Relaxed structures: amorphous Hf82La18 oxynitride with 11% N

A learned potential made each cell by melting and quenching, and DFT then relaxed it at 0 K.

A cell of the glass, with its volume free (Hf29La7N7O58), relaxed in r2SCAN+rVV10:
101
Lattice="10.9702 0 0 0 10.9702 0 0 0 10.9702" pbc="T T T"
O 7.72 3.984 0.032
La 9.755 10.629 0.167
O 1.807 6.309 0.387
O 10.169 5.948 0.487
O 4.584 4.822 0.779
O 9.106 2.01 0.891
O 6.095 2.18 0.854
Hf 4.205 6.797 0.86
O 1.137 1.208 1.023
O 0.488 3.753 0.953
Hf 7.103 8.471 1.03
O 0.29 8.893 1.039
O 7.494 10.528 1.246
O 4.536 10.966 1.19
O 3.107 8.524 1.379
Hf 3.156 1.387 1.738
O 8.038 6.582 1.789
Hf 9.993 7.492 1.764
Hf 7.566 2.89 2.127
Hf 1.369 5.288 2.065
O 5.482 7.935 2.109
Hf 10.711 2.208 2.211
O 2.412 3.482 2.427
O 9.982 0.259 2.534
O 8.619 8.729 2.597
N 3.237 6.022 2.683
Hf 4.2 9.568 2.714
Hf 4.476 4.212 2.759
O 6.472 4.417 2.888
O 2.575 10.8 2.929
O 9.369 3.521 3.049
O 0.043 6.483 3.139
N 4.257 2.175 3.375
Hf 8.197 10.611 3.359
N 7.495 1.574 3.731
O 6.01 10.2 3.682
O 0.601 1.872 4.041
La 7.337 6.356 4.174
O 3.632 8.615 4.392
La 0.882 10.143 4.356
Hf 2.279 2.995 4.481
Hf 5.571 1.2 4.612
Hf 3.126 6.626 4.681
O 4.011 4.534 4.75
O 9.493 10.209 4.891
N 1.356 4.696 5.092
O 5.211 6.878 5.181
La 9.334 2.789 5.321
O 1.367 7.677 5.301
O 7.396 8.422 5.318
O 4.293 10.844 5.465
Hf 5.395 9.039 5.652
O 6.759 4.782 5.825
O 9.23 5.219 5.832
Hf 0.081 6.136 5.801
O 2.715 2.247 6.192
O 5.813 2.108 6.362
Hf 4.889 5.083 6.553
Hf 8.555 9.588 6.567
O 1.256 10.544 6.633
O 6.748 10.568 6.551
O 3.249 6.269 6.734
O 9.905 7.824 6.748
O 0.05 2.586 6.86
O 8.991 0.826 6.963
Hf 1.8 3.683 7.441
Hf 7.913 5.113 7.494
N 4.555 8.884 7.51
La 3.592 0.513 7.585
O 0.698 5.551 7.628
La 2.201 8.217 7.578
Hf 7.05 1.304 7.726
Hf 0.001 0.719 7.764
O 3.924 3.818 7.768
N 7.84 3.215 8.116
O 6.044 5.879 8.172
O 7.573 8.379 8.173
O 9.914 9.93 8.401
O 1.761 1.794 8.502
Hf 9.514 7.933 8.759
Hf 5.662 7.936 8.922
N 9.091 5.928 9.018
O 5.403 1.184 9.07
O 0.542 7.588 9.389
O 2.118 9.886 9.431
O 10.586 3.679 9.501
O 2.039 4.27 9.501
O 7.862 0.878 9.705
O 10.557 1.271 9.706
Hf 0.415 5.515 9.788
Hf 8.894 2.71 9.875
La 4.901 3.595 9.873
O 3.732 7.489 9.932
Hf 1.266 2.495 10.359
O 6.045 9.357 10.39
Hf 8.144 5.867 10.849
O 6.299 6.836 10.783
O 8.823 8.228 10.807
Hf 1.879 8.5 10.773
Hf 6.111 0.414 10.87
O 3.267 2.241 10.868

A cell of the glass, with its volume free (Hf31La6N8O59), relaxed in r2SCAN+rVV10:
104
Lattice="11.1373 0 0 0 11.1373 0 0 0 11.1373" pbc="T T T"
Hf 10.585 10.637 0.008
O 3.097 5.994 0.081
Hf 7.35 8.28 0.116
O 0.817 1.056 0.158
Hf 10.947 2.813 0.217
O 6.966 10.33 0.487
N 9.356 8.926 0.571
O 1.168 4.267 0.745
Hf 7.742 2.345 0.782
O 7.791 6.321 0.88
O 5.585 8.135 1.086
La 5.388 5.923 1.224
O 11.025 6.839 1.296
O 5.993 1.626 1.652
Hf 4.315 2.706 1.818
O 2.53 7.679 1.866
O 10.964 10.672 1.961
O 10.116 2.484 2.058
Hf 1.765 5.769 2.058
La 5.286 10.377 2.108
O 7.549 3.722 2.335
O 3.506 4.64 2.293
O 3.188 1.25 2.403
Hf 10.205 8.689 2.412
La 9.217 5.282 2.581
O 8.169 1.086 3.163
O 0.323 4.814 3.222
Hf 10.309 0.955 3.364
O 9.132 7.392 3.466
O 4.404 8.923 3.549
O 0.592 8.48 3.705
N 5.023 3.123 3.804
Hf 2.528 8.26 3.761
O 9.554 10.023 3.827
Hf 6.967 2.672 3.961
O 5.512 6.492 3.998
O 6.762 9.481 4.033
Hf 2.597 1.417 4.294
Hf 4.226 4.981 4.341
N 2.384 6.206 4.375
O 2.424 10.51 4.407
N 0.658 1.957 4.521
Hf 8.037 10.798 4.855
O 2.691 3.488 5.028
Hf 5.563 8.296 5.042
Hf 0.743 4.253 5.065
O 7.882 3.961 5.176
O 9.603 0.887 5.379
O 6.715 1.136 5.393
La 10.253 8.188 5.433
O 10.545 5.878 5.73
O 3.382 8.326 5.761
O 3.673 1.013 6.034
O 8.417 9.458 6.322
N 4.346 5.258 6.41
O 5.021 9.977 6.37
Hf 2.871 10.216 6.373
O 0.669 10.447 6.421
O 10.561 3.491 6.464
Hf 2.743 6.608 6.619
Hf 11.041 1.483 6.689
Hf 5.545 0.708 6.942
Hf 3.396 3.335 6.964
O 6.544 7.45 7.017
Hf 8.476 3.879 7.064
O 1.593 4.945 7.099
O 1.084 7.707 7.192
O 5.268 2.688 7.299
O 1.805 2.058 7.355
O 8.921 2.049 7.63
Hf 10.996 5.963 7.692
O 9.967 7.898 7.907
Hf 5.48 6.053 8.045
Hf 7.937 8.707 8.112
O 7.037 10.886 8.091
Hf 0.275 9.559 8.227
N 6.836 4.412 8.387
O 3.682 7.032 8.409
O 2.362 10.016 8.358
O 9.356 5.105 8.457
O 10.936 0.473 8.613
O 3.668 4.095 8.849
O 4.622 0.904 8.853
Hf 8.608 0.769 9.049
O 9.234 9.959 9.219
Hf 5.481 2.948 9.476
O 6.417 8.914 9.506
La 2.316 1.108 9.589
O 0.869 3.162 9.635
O 0.682 6.148 9.624
O 8.491 7.249 9.751
N 6.94 1.55 10.049
O 5.99 6.331 10.034
Hf 5.846 10.812 10.004
Hf 2.088 4.711 10.055
Hf 7.84 5.228 10.066
N 0.62 9.09 10.273
La 3.083 8.292 10.445
Hf 10.459 7.528 10.622
O 9.361 1.19 10.939
O 3.914 2.731 10.938
O 4.144 10.363 10.999
O 6.446 3.902 11.105
O 9.122 3.867 11.059

A cell of the glass, with its volume free (Hf29La7N7O58), relaxed in r2SCAN+rVV10:
101
Lattice="10.9778 0 0 0 10.9778 0 0 0 10.9778" pbc="T T T"
O 0.98 7.224 0.038
O 10.798 9.946 0.004
Hf 2.533 5.886 0.317
Hf 5.173 7.759 0.284
O 10.597 1.391 0.394
Hf 6.431 10.578 0.425
Hf 0.349 3.315 0.471
La 8.118 5.351 0.519
O 3.464 4.136 0.617
N 7.51 8.804 0.776
O 7.124 3.059 0.939
Hf 9.578 8.497 1.058
O 2.517 9.907 1.115
Hf 0.875 0.077 1.555
Hf 8.725 1.574 1.6
O 1.234 4.75 1.584
O 4.337 1.848 1.661
O 9.725 3.401 1.714
O 3.465 7.189 1.745
O 1.606 2.087 1.784
O 9.615 6.669 1.777
O 6.118 6.677 1.942
O 5.168 9.415 1.88
O 6.895 0.561 2.177
O 0.212 9.1 2.404
Hf 3.005 3.405 2.568
Hf 6.092 2.411 2.742
O 5.034 4.12 2.682
O 10.134 0.504 2.755
Hf 6.745 8.417 2.825
La 0.697 6.649 3.033
Hf 3.345 9.24 2.965
O 8.765 8.929 3.131
Hf 4.575 6.003 3.301
O 8.07 2.436 3.432
O 1.938 10.783 3.437
O 2.78 5.201 3.497
O 4.919 7.925 3.998
La 10.202 3.071 4.072
O 2.181 8.088 4.188
Hf 10.964 10.132 4.225
O 7.457 6.874 4.411
O 3.153 2.488 4.467
O 5.843 2.232 4.738
O 0.512 1.265 4.826
O 0.035 5.2 4.751
O 6.746 9.478 4.791
O 3.905 10.108 4.879
O 5.141 5.115 5.019
O 10.609 7.936 5.039
Hf 8.513 8.538 5.081
Hf 2.585 0.692 5.358
N 9.433 10.32 5.794
La 7.285 0.786 5.889
Hf 6.822 5.652 5.938
Hf 4.532 3.192 6.014
Hf 5.071 8.752 6.001
O 9.339 2.218 6.102
N 1.13 10.132 6.061
Hf 2.08 8.295 6.23
O 8.68 4.903 6.322
Hf 10.343 6.166 6.31
O 3.734 7.239 6.463
Hf 10.923 1.015 6.806
O 4.347 1.291 6.82
O 1.724 1.905 6.946
O 8.904 7.607 6.93
O 6.201 7.16 7.043
O 5.999 4.165 7.108
O 3.121 4.082 7.234
Hf 10.351 9.19 7.342
O 6.129 10.012 7.266
O 3.442 9.495 7.52
N 0.663 7.486 7.625
Hf 8.956 3.377 7.802
O 10.819 4.801 7.77
O 7.516 1.91 8.039
Hf 1.437 3.484 8.241
La 4.468 5.646 8.41
O 0.36 10.596 8.439
Hf 4.653 10.837 8.488
N 10.448 2.172 8.56
O 8.928 9.941 8.598
La 7.366 8.274 8.903
O 7.968 4.138 9.408
O 1.935 5.274 9.411
Hf 0.05 6.335 9.467
O 4.974 3.373 9.615
O 3.054 0.449 9.657
Hf 9.855 0.432 9.712
Hf 6.828 2.523 9.874
La 2.118 9.298 9.851
O 1.834 2.737 10.025
N 5.328 9.368 9.953
O 5.436 1.002 10.139
O 6.256 6.499 10.135
O 3.616 7.166 10.102
O 9.388 7.366 10.071
O 10.362 4.724 10.412
N 8.045 0.803 10.709
Hf 3.742 2.198 10.693

A cell of the glass, with its volume free (Hf29La7N7O58), relaxed in r2SCAN+rVV10:
101
Lattice="11.1715 0 0 0 11.1715 0 0 0 11.1715" pbc="T T T"
O 7.067 3.224 0.128
La 5.68 10.224 0.103
O 10.153 10.79 0.462
N 0.199 4.582 0.621
O 7.633 6.348 0.65
O 10.633 7.211 0.832
O 7.618 0.43 0.856
La 5.201 4.437 0.886
Hf 9.522 5.58 0.956
O 4.063 6.552 0.997
O 3.596 10.544 0.994
Hf 11.027 2.608 1.093
Hf 2.092 5.411 1.092
Hf 7.82 2.337 1.667
O 3.079 3.93 1.877
O 8.696 8.789 1.958
O 5.543 8.951 2.05
La 3.468 1.437 2.057
O 9.224 3.822 2.089
Hf 9.029 10.675 2.112
La 3.373 8.601 2.213
O 9.78 1.475 2.496
O 1.155 1.876 2.455
O 5.999 2.121 2.51
La 7.043 7.468 2.731
O 6.773 4.863 2.809
O 1.831 6.663 2.825
O 9.395 6.243 2.973
La 10.851 7.985 3.084
O 4.28 5.861 3.575
O 7.703 0.142 3.709
O 10.302 10.343 3.742
O 1.895 10.684 3.823
Hf 8.657 4.631 3.929
O 4.641 0.213 3.974
Hf 0.338 0.891 3.992
Hf 6.221 1.374 4.408
Hf 5.596 4.818 4.533
O 7.446 3.077 4.654
O 8.282 8.625 4.667
Hf 2.703 6.43 4.784
O 4.726 2.966 4.928
O 3.65 8.383 4.855
O 7.488 5.939 5.028
O 0.779 7.431 5.047
Hf 3.368 10.404 5.188
Hf 8.851 10.548 5.341
O 1.453 1.777 5.432
O 9.795 4.073 5.409
O 9.946 1.186 5.549
O 2.376 4.679 5.813
N 5 5.92 6.136
O 7.327 0.865 6.224
Hf 3.148 2.755 6.174
Hf 7.991 7.463 6.258
Hf 8.795 2.735 6.432
O 3.73 0.802 6.528
O 10.512 9.871 6.466
Hf 0.735 8.323 6.817
O 5.066 9.799 6.831
O 2.052 9.936 6.754
O 2.509 7.105 6.867
O 9.755 7.52 7.045
O 7.922 9.595 6.98
Hf 4.51 7.807 7.181
O 7.251 3.715 7.449
La 0.447 1.11 7.616
Hf 5.531 4.781 7.777
O 6.695 7.296 7.833
N 3.983 3.474 7.949
Hf 2.371 5.247 7.949
Hf 6.699 11.047 7.963
O 1.41 3.375 8.088
Hf 3.499 10.618 8.249
N 9.785 2.959 8.251
Hf 9.45 9.249 8.365
O 4.244 6.189 8.54
N 0.617 5.942 8.777
O 0.294 8.868 8.792
O 10.019 11.133 8.762
N 3.626 8.708 8.912
O 2.352 0.873 8.985
O 7.515 1.451 9.036
O 5.157 0.093 9.159
Hf 8.004 3.446 9.435
Hf 11.11 4.074 9.48
O 7.73 10.067 9.493
O 6.531 5.064 9.576
O 9.202 7.779 9.736
Hf 2.924 2.778 9.756
Hf 7.343 6.912 9.922
O 9.242 5.001 10.092
Hf 0.185 7.397 10.113
Hf 3.756 7.137 10.231
Hf 8.936 0.478 10.316
N 2.836 4.87 10.259
O 0.911 2.434 10.522
O 5.747 7.888 10.49
O 9.363 2.339 11.02
O 1.933 7.516 11.127
O 4.195 2.281 11.166

A cell of the glass, with its volume free (Hf30La5N7O57), relaxed in r2SCAN+rVV10:
99
Lattice="10.9303 0 0 0 10.9303 0 0 0 10.9303" pbc="T T T"
O 2.06 2.454 0.162
O 4.813 7.138 0.217
O 0.166 5 0.256
Hf 8.943 5.002 0.401
Hf 4.573 0.417 0.577
O 2.323 6.627 0.611
Hf 3.066 8.631 0.583
La 9.211 10.108 0.821
O 6.065 1.687 0.964
Hf 6.189 8.434 1.062
O 7.434 3.957 1.155
Hf 3.863 5.388 1.319
Hf 1.486 0.45 1.355
Hf 0.987 3.573 1.382
N 4.61 9.478 1.753
N 1.992 9.445 2.145
O 3.464 0.818 2.315
O 9.02 6.04 2.284
O 2.389 4.445 2.375
O 7.389 9.48 2.416
O 10.746 10.814 2.433
Hf 6.746 2.776 2.501
O 10.216 3.722 2.493
O 9.76 8.469 2.474
O 6.557 6.973 2.622
O 1.222 2.01 2.693
O 5.066 4.091 2.655
O 8.094 1.185 2.828
O 4.077 6.504 2.987
O 1.001 6.797 3.202
Hf 0.501 8.945 3.417
Hf 10.451 5.538 3.522
Hf 8.237 7.725 3.557
Hf 3.619 9.931 3.558
La 10.146 1.741 3.943
La 3.238 2.497 4.045
Hf 5.676 5.586 4.021
Hf 7.048 10.722 4.03
O 5.815 1.497 4.142
O 7.433 4.066 4.255
Hf 2.651 6.554 4.454
O 2.453 8.579 4.548
O 5.386 9.503 4.575
N 9.683 6.862 4.922
O 2.998 0.293 5.043
O 7.951 9.174 5.031
O 0.006 10.088 5.036
O 7.056 6.586 5.24
O 10.309 4.295 5.309
O 2.431 4.56 5.303
O 5.121 3.822 5.355
O 8.081 0.893 5.567
N 0.995 1.997 5.621
N 4.45 6.508 5.614
Hf 6.65 2.494 5.886
Hf 8.484 5.153 5.9
O 1.409 6.805 6.088
Hf 1.351 0.071 6.226
Hf 5.887 8.187 6.173
Hf 0.978 3.678 6.55
Hf 4.135 4.777 6.823
Hf 10.518 7.508 6.787
O 8.032 3.513 6.921
O 4.137 8.817 7.078
O 6.709 9.774 7.229
Hf 8.546 10.597 7.198
O 5.772 1.705 7.385
O 1.069 9.126 7.394
O 9.079 6.201 7.508
O 2.86 3.425 7.639
Hf 2.581 7.667 7.568
O 10.521 0.35 7.674
O 9.238 8.768 7.867
O 2.329 0.479 8.078
O 5.635 4.475 8.096
O 6.332 7.288 8.103
La 4.875 10.688 8.285
O 0.55 2.934 8.436
O 3.597 6.117 8.353
O 0.673 6.624 8.365
O 8.187 0.831 8.802
Hf 8.162 7.38 9.051
Hf 9.99 1.783 9.18
Hf 2.511 2.168 9.164
Hf 5.343 5.988 9.434
Hf 1.083 10.087 9.359
O 2.38 8.31 9.5
La 6.59 2.91 9.697
O 4.38 1.662 9.754
O 7.301 5.67 10.038
O 9.047 3.276 10.147
O 9.57 6.667 10.293
Hf 0.649 6.848 10.311
O 5.593 9.993 10.417
N 0.042 0.643 10.533
O 0.12 8.803 10.625
O 4.694 4.494 10.674
O 7.738 8.547 10.655
N 2.681 10.581 10.687

A cell of the glass, with its volume free (Hf29La7N7O58), relaxed in r2SCAN+rVV10:
101
Lattice="11.0741 0 0 0 11.0741 0 0 0 11.0741" pbc="T T T"
Hf 4.61 6.77 0.041
O 2.751 5.959 0.05
O 10.115 9.226 0.101
Hf 9.987 5.238 0.304
O 5.089 1.059 0.391
Hf 4.867 3.073 0.38
N 10.838 1.448 0.538
Hf 1.483 2.716 0.625
O 5.724 4.95 0.587
Hf 0.746 10.669 0.748
O 6.29 7.748 0.792
O 2.409 0.769 0.904
O 0.037 6.832 0.882
O 4.185 9.87 1.212
O 7.075 10.214 1.646
La 8.477 1.074 1.673
O 1.319 9.067 1.791
Hf 10.493 8.366 2.062
Hf 4.033 0.571 2.248
N 4.29 7.056 2.231
O 1.674 3.718 2.308
O 9.683 4.835 2.265
La 7.178 5.901 2.264
La 1.965 6.356 2.259
Hf 5.589 8.962 2.333
O 10.253 10.496 2.353
N 4.552 2.645 2.457
O 7.574 3.305 2.701
O 8.632 7.833 2.667
O 2.601 0.971 3.666
O 9.675 1.905 3.714
O 0.246 7.438 3.696
Hf 2.841 3.061 3.824
N 4.868 10.395 3.782
Hf 6.014 2.943 3.987
Hf 9.144 3.9 3.972
O 6.299 7.812 3.989
O 5.747 5.003 4.113
Hf 10.309 0.047 4.303
O 3.012 5.17 4.264
Hf 4.498 6.648 4.253
O 6.96 1.168 4.737
O 8.685 5.832 4.724
Hf 8.332 7.869 4.686
O 2.972 8.21 4.723
O 0.904 10.11 4.734
N 8.731 9.991 4.794
Hf 2.997 10.466 5.093
O 4.409 2.583 5.18
O 1.566 3.419 5.342
Hf 6.395 10.402 5.318
O 7.5 3.541 5.388
Hf 0.956 8.154 5.41
O 9.94 3.453 5.908
O 9.94 7.923 6.096
O 10.146 0.866 6.229
Hf 8.308 1.908 6.302
O 4.332 6.185 6.27
O 7.204 8.655 6.3
O 1.203 6.47 6.401
O 4.687 10.782 6.361
N 2.147 1.014 6.474
Hf 2.513 4.934 6.462
Hf 0.498 2.424 6.744
O 2.253 9.399 6.861
La 5.874 4.577 6.982
Hf 9.033 9.634 7.039
Hf 4.054 1.62 7.116
La 9.883 5.638 7.101
O 7.658 0.078 7.227
O 6.131 2.112 7.333
O 3.723 3.524 7.405
O 0.848 4.226 7.744
La 3.68 7.807 7.906
O 10.915 9.735 7.875
O 7.843 5.102 8.111
Hf 1.525 10.908 8.117
O 8.708 2.313 8.237
O 3.019 5.663 8.323
O 0.388 1.519 8.603
O 8.903 8.511 8.732
O 3.428 0.466 8.826
Hf 7.026 1.29 9.026
O 1.608 7.576 9.13
O 5.585 6.134 9.353
O 10.541 6.288 9.381
Hf 1.496 5.547 9.528
Hf 10.914 8.41 9.482
O 6.099 10.606 9.521
Hf 10.041 2.309 9.943
O 6.231 3.012 9.87
Hf 7.152 4.954 9.971
O 4.29 8.53 10.036
O 1.334 10.053 10.005
O 8.45 0.834 10.386
Hf 4.294 10.548 10.364
N 0.332 3.95 10.543
O 3.138 3.188 10.66
O 8.71 3.699 10.723
La 7.691 9.071 10.651
O 8.235 6.255 11.07
